Relaxed structures: P41212 TeO2(100) on R-3c ScBO3(10-14)

1 cell of TeO2(100) on 1 of ScBO3(10-14), with [010] along [1-210]; the film is strained by −0.2% and −1.4% in the plane and +1.5% along its normal. The learned potential PET-MAD placed the film on the substrate, for up to three pairs of terminations. DFT then relaxed up to 6 Å on each side of the interface, with the rest of the substrate held and the rest of the film rigid, and the same atoms of each slab alone.

The interface (14 B, 74 O, 14 Sc and 16 Te atoms), relaxed in r2SCAN+rVV10:
118
Lattice="4.7643 0 0 0 7.4911 0 0 0 51.84" pbc="T T F"
O 3.188 1.545 6.659
O 1.574 5.293 6.658
O 1.028 2.392 7.3
O 3.733 6.137 7.299
B 2.42 2.403 7.362
B 2.342 6.149 7.362
Sc 4.68 0.556 7.505
Sc 0.082 4.303 7.503
O 3.041 3.332 8.215
O 1.72 7.076 8.217
O 4.08 0.821 9.435
O 0.682 4.567 9.435
B 0.011 1.711 10.231
O 1.382 1.714 10.208
Sc 2.408 3.569 10.194
O 3.379 5.46 10.207
B 4.75 5.457 10.23
Sc 2.353 7.315 10.195
O 4.08 2.585 11.027
O 0.68 6.331 11.026
O 3.072 0.112 12.196
O 1.692 3.858 12.196
O 1.003 0.989 13.007
B 2.382 0.989 13.007
Sc 0 2.862 13.007
B 2.382 4.735 13.007
O 3.761 4.735 13.007
Sc 0 6.608 13.007
O 3.072 1.867 13.817
O 1.692 5.612 13.817
O 0.69 3.142 14.996
O 4.075 6.888 14.996
B 0 0.274 15.807
O 1.379 0.274 15.807
Sc 2.382 2.147 15.807
B 0 4.019 15.807
O 3.385 4.019 15.807
Sc 2.382 5.892 15.807
O 4.075 1.151 16.618
O 0.69 4.897 16.618
O 1.692 2.427 17.797
O 3.072 6.172 17.797
Sc 0 1.431 18.608
B 2.382 3.304 18.608
O 3.761 3.304 18.608
Sc 0 5.177 18.608
O 1.003 7.049 18.608
B 2.382 7.049 18.608
O 3.072 0.435 19.418
O 1.692 4.181 19.418
O 0.662 1.754 20.61
O 4.053 5.417 20.578
Sc 2.331 0.74 21.345
O 3.356 2.595 21.41
B 4.738 2.628 21.449
O 1.352 6.321 21.406
B 4.746 6.297 21.356
Sc 2.346 4.434 21.468
O 4.037 7.204 22.129
O 0.653 3.487 22.273
O 1.718 0.94 23.333
O 3.067 4.754 23.465
Sc 4.687 0.02 23.985
B 2.389 1.917 24.073
O 3.775 1.896 24.081
B 2.393 5.639 24.266
O 1.014 5.678 24.354
Sc 0.011 3.75 24.497
O 1.685 2.724 24.888
O 3.137 6.551 24.999
Te 1.874 0.301 26.459
O 4.496 3.744 26.606
O 3.609 0.982 26.71
O 2.045 6.372 27.647
O 1.141 1.489 27.85
Te 4.287 2.557 28.026
Te 3.912 6.217 28.644
O 3.037 4.723 29.34
O 0.807 3.254 29.532
O 3.388 0.212 29.683
O 0.552 5.983 30.183
Te 1.524 4.455 30.777
Te 1.739 0.708 30.941
O 2.835 2.148 31.496
O 4.682 4.054 32.095
O 2.304 6.776 32.054
O 0.43 1.159 32.608
Te 4.093 2.601 33.164
Te 3.882 6.348 33.405
O 2.767 4.913 33.956
O 3.294 0.31 34.476
O 0.905 3.025 34.516
O 0.388 5.918 35.043
Te 1.496 4.475 35.59
Te 1.714 0.731 35.821
O 2.805 2.181 36.377
O 4.682 4.054 36.941
O 2.304 6.776 36.9
O 0.43 1.159 37.454
Te 4.093 2.601 38.01
Te 3.882 6.348 38.251
O 2.767 4.913 38.801
O 3.294 0.31 39.322
O 0.905 3.025 39.362
O 0.34 5.867 39.951
Te 1.469 4.442 40.505
Te 1.706 0.705 40.647
O 2.812 2.115 41.284
O 2.388 6.778 41.689
O 4.737 3.893 41.854
O 0.417 1.061 42.327
Te 4.057 2.458 42.942
Te 3.841 6.475 43.173
O 2.426 5.093 43.571
O 3.242 0.405 44.149
O 0.889 2.921 44.407
O 4.729 5.602 44.989
Te 1.488 4.529 45.142

The slab of R-3c ScBO3(10-14) alone (14 B, 42 O and 14 Sc atoms), relaxed in r2SCAN+rVV10:
70
Lattice="4.7643 0 0 0 7.4911 0 0 0 32" pbc="T T F"
O 3.188 1.545 6.853
O 1.574 5.293 6.852
O 1.028 2.392 7.494
O 3.733 6.137 7.493
B 2.42 2.403 7.556
B 2.342 6.149 7.556
Sc 4.68 0.556 7.699
Sc 0.082 4.303 7.697
O 3.041 3.332 8.409
O 1.72 7.076 8.411
O 4.08 0.821 9.629
O 0.682 4.567 9.629
B 0.011 1.711 10.425
O 1.382 1.714 10.402
Sc 2.408 3.569 10.388
O 3.379 5.46 10.401
B 4.75 5.457 10.424
Sc 2.353 7.315 10.388
O 4.08 2.585 11.221
O 0.68 6.331 11.22
O 3.072 0.112 12.39
O 1.692 3.858 12.39
O 1.003 0.989 13.2
B 2.382 0.989 13.2
Sc 0 2.862 13.2
B 2.382 4.735 13.2
O 3.761 4.735 13.2
Sc 0 6.608 13.2
O 3.072 1.867 14.011
O 1.692 5.612 14.011
O 0.69 3.142 15.19
O 4.075 6.888 15.19
B 0 0.274 16.001
O 1.379 0.274 16.001
Sc 2.382 2.147 16.001
B 0 4.019 16.001
O 3.385 4.019 16.001
Sc 2.382 5.892 16.001
O 4.075 1.151 16.812
O 0.69 4.897 16.812
O 1.692 2.427 17.991
O 3.072 6.172 17.991
Sc 0 1.431 18.801
B 2.382 3.304 18.801
O 3.761 3.304 18.801
Sc 0 5.177 18.801
O 1.003 7.049 18.801
B 2.382 7.049 18.801
O 3.072 0.435 19.612
O 1.692 4.181 19.612
O 0.685 1.712 20.781
O 4.079 5.458 20.782
Sc 2.357 0.725 21.614
O 3.38 2.581 21.599
B 4.753 2.587 21.577
Sc 2.407 4.47 21.615
B 0.012 6.332 21.578
O 1.384 6.327 21.599
O 0.681 3.478 22.375
O 4.084 7.223 22.375
O 1.725 0.968 23.59
O 3.039 4.713 23.59
Sc 0.078 3.743 24.31
Sc 4.686 7.489 24.31
B 2.345 1.899 24.442
B 2.419 5.644 24.442
O 3.738 1.906 24.501
O 1.026 5.652 24.501
O 1.578 2.76 25.14
O 3.186 6.506 25.14

The strained slab of P41212 TeO2(100) alone (32 O and 16 Te atoms), relaxed in r2SCAN+rVV10:
48
Lattice="4.7643 0 0 0 7.4911 0 0 0 32" pbc="T T F"
Te 1.738 0.797 6.592
O 3.247 1.867 6.749
O 2.322 6.691 7.321
O 4.731 4.146 7.595
O 0.78 1.352 8.148
Te 4.152 2.731 8.569
Te 3.913 6.213 8.8
O 2.775 4.837 9.405
O 3.247 0.165 9.863
O 0.834 3.045 10.035
O 0.389 5.862 10.44
Te 1.504 4.465 11.075
Te 1.736 0.705 11.211
O 2.853 2.13 11.764
O 2.302 6.784 12.343
O 4.68 4.061 12.384
O 0.428 1.166 12.897
Te 4.091 2.609 13.453
Te 3.88 6.355 13.694
O 2.764 4.921 14.245
O 3.292 0.317 14.766
O 0.903 3.032 14.805
O 0.386 5.925 15.332
Te 1.494 4.482 15.879
Te 1.712 0.738 16.11
O 2.803 2.189 16.667
O 4.68 4.061 17.23
O 2.302 6.784 17.189
O 0.428 1.166 17.743
Te 4.091 2.609 18.299
Te 3.88 6.355 18.54
O 2.764 4.921 19.091
O 3.292 0.317 19.612
O 0.903 3.032 19.651
O 0.338 5.874 20.24
Te 1.467 4.449 20.795
Te 1.704 0.712 20.937
O 2.81 2.122 21.574
O 2.385 6.786 21.979
O 4.735 3.9 22.143
O 0.415 1.068 22.616
Te 4.055 2.465 23.231
Te 3.839 6.482 23.462
O 2.424 5.1 23.86
O 3.24 0.412 24.438
O 0.887 2.928 24.696
O 4.727 5.609 25.278
Te 1.486 4.536 25.431
